Relaxed surfaces of OTi2Ta8 (C2/m)

Miller indices refer to the conventional cell with roughly a = 4.8 Å, b = 3.2 Å, c = 23.5 Å, beta = 92.1°. A slab's termination, or an adsorbate's site, needn't be the most stable one. Unless it was free, the lattice is the bulk crystal's, which may come from another functional.

A (001) slab (2 O, 16 Ta and 4 Ti atoms), relaxed in r2SCAN:
22
Lattice="2.8821 0 0 0.669 5.3224 0 0 0 38.5307" pbc="T T F"
O 3.462 5.243 7.778
Ti 1.346 0.834 8.644
Ti 0.508 3.641 8.844
Ta 2.671 2.028 10.975
Ta 1.652 4.695 11.066
Ta 1.858 0.695 13.373
Ta 0.73 3.34 13.38
Ta 2.741 2.018 15.731
Ta 1.634 4.678 15.729
Ta 1.844 0.692 18.086
Ta 0.738 3.354 18.088
Ta 2.725 2.028 20.445
Ta 1.618 4.689 20.442
Ta 1.828 0.703 22.8
Ta 0.722 3.365 22.802
Ta 2.711 2.026 25.157
Ta 1.626 4.703 25.151
Ta 0.704 3.348 27.465
Ta 1.898 0.693 27.556
Ti 1.847 4.402 29.687
Ti 0.341 1.886 29.887
O 1.776 2.8 30.752

A (001) slab (1 O, 8 Ta and 2 Ti atoms), relaxed in r2SCAN with the first 7 atoms held:
11
Lattice="2.8821 0 0 1.1066 2.6612 0 0 0 36.1787" pbc="T T F"
Ta 0.952 0.635 12.163
Ta 2.942 1.963 14.52
Ta 0.955 0.637 16.872
Ta 2.984 1.991 19.224
Ti 1.226 0.818 21.516
O 3.9 2.602 22.8
Ti 2.585 1.725 24.085
Ta 0.956 0.638 7.555
Ta 2.949 1.968 9.808
Ta 0.788 0.526 26.372
Ta 2.808 1.874 28.617
